Relaxed structures: Pt(111) on SrO(110) (rock salt structure)

The metal film is strained to fit the substrate, and the learned potential PET-MAD placed it. DFT then relaxed the substrate's upper half and the film's two nearest planes, with the rest of the film rigid.

The substrate's slab alone (30 O and 30 Sr atoms), relaxed in r2SCAN+rVV10:
60
Lattice="7.2695 0 0 0 15.4208 0 0 0 27.644" pbc="T T F"
Sr 3.634 -0.001 5.5
Sr 7.268 -0.001 5.5
Sr 3.634 5.14 5.5
Sr 7.268 5.14 5.5
Sr 3.634 10.28 5.5
Sr 7.268 10.28 5.5
O 0 2.57 5.587
O 3.634 2.57 5.587
O 0 7.71 5.587
O 3.634 7.71 5.587
O 0 12.85 5.587
O 3.634 12.85 5.587
O 1.816 0 7.137
O 5.451 0 7.137
O 1.816 5.14 7.137
O 5.451 5.14 7.137
O 1.816 10.28 7.137
O 5.451 10.28 7.137
Sr 1.817 2.57 7.178
Sr 5.451 2.57 7.178
Sr 1.817 7.71 7.178
Sr 5.451 7.71 7.178
Sr 1.817 12.85 7.178
Sr 5.451 12.85 7.178
Sr 0 0 9.046
Sr 3.635 0 9.046
O 0 2.57 9.046
O 3.635 2.57 9.046
Sr 0 5.14 9.046
Sr 3.635 5.14 9.046
O 0 7.71 9.046
O 3.635 7.71 9.046
Sr 0 10.281 9.046
Sr 3.635 10.281 9.046
O 0 12.851 9.046
O 3.635 12.851 9.046
Sr 1.817 2.571 10.914
Sr 5.452 2.571 10.914
Sr 1.817 7.712 10.914
Sr 5.452 7.712 10.914
Sr 1.817 12.852 10.914
Sr 5.452 12.852 10.914
O 1.817 0.001 10.954
O 5.451 0.001 10.954
O 1.817 5.141 10.954
O 5.451 5.141 10.954
O 1.817 10.282 10.954
O 5.451 10.282 10.954
O 0 2.572 12.504
O 3.634 2.572 12.504
O 0 7.713 12.504
O 3.634 7.713 12.504
O 0 12.853 12.504
O 3.634 12.853 12.504
Sr 3.634 0.003 12.591
Sr 7.269 0.003 12.591
Sr 3.634 5.143 12.591
Sr 7.269 5.143 12.591
Sr 3.634 10.283 12.591
Sr 7.269 10.283 12.591

The strained film alone (68 Pt atoms), relaxed in r2SCAN+rVV10:
68
Lattice="7.2695 0 0 0 15.4208 0 0 0 27.644" pbc="T T F"
Pt 1.866 0.802 14.863
Pt 4.432 1.709 14.863
Pt 6.997 2.616 14.863
Pt 2.294 3.524 14.863
Pt 4.859 4.431 14.863
Pt 0.155 5.338 14.863
Pt 2.721 6.245 14.863
Pt 5.287 7.152 14.863
Pt 0.583 8.059 14.863
Pt 3.149 8.966 14.863
Pt 5.714 9.873 14.863
Pt 1.011 10.78 14.863
Pt 3.576 11.687 14.863
Pt 6.142 12.595 14.863
Pt 1.438 13.502 14.863
Pt 4.004 14.409 14.863
Pt 6.57 15.316 14.863
Pt 3.429 0.491 17.15
Pt 5.994 1.398 17.15
Pt 1.291 2.305 17.15
Pt 3.856 3.212 17.15
Pt 6.422 4.119 17.15
Pt 1.718 5.026 17.15
Pt 4.284 5.933 17.15
Pt 6.85 6.84 17.15
Pt 2.146 7.748 17.15
Pt 4.712 8.655 17.15
Pt 0.008 9.562 17.15
Pt 2.573 10.469 17.15
Pt 5.139 11.376 17.15
Pt 0.435 12.283 17.15
Pt 3.001 13.19 17.15
Pt 5.567 14.097 17.15
Pt 0.863 15.004 17.15
Pt 4.992 0.186 19.412
Pt 0.288 1.093 19.412
Pt 2.854 2 19.412
Pt 5.42 2.907 19.412
Pt 0.716 3.814 19.412
Pt 3.282 4.721 19.412
Pt 5.847 5.628 19.412
Pt 1.143 6.536 19.412
Pt 3.709 7.443 19.412
Pt 6.275 8.35 19.412
Pt 1.571 9.257 19.412
Pt 4.137 10.164 19.412
Pt 6.702 11.071 19.412
Pt 1.999 11.978 19.412
Pt 4.564 12.885 19.412
Pt 7.13 13.792 19.412
Pt 2.426 14.699 19.412
Pt 1.856 0.791 21.679
Pt 4.422 1.698 21.679
Pt 6.988 2.605 21.679
Pt 2.284 3.512 21.679
Pt 4.849 4.419 21.679
Pt 0.146 5.326 21.679
Pt 2.711 6.233 21.679
Pt 5.277 7.14 21.679
Pt 0.573 8.047 21.679
Pt 3.139 8.954 21.679
Pt 5.705 9.862 21.679
Pt 1.001 10.769 21.679
Pt 3.567 11.676 21.679
Pt 6.132 12.583 21.679
Pt 1.429 13.49 21.679
Pt 3.994 14.397 21.679
Pt 6.56 15.304 21.679
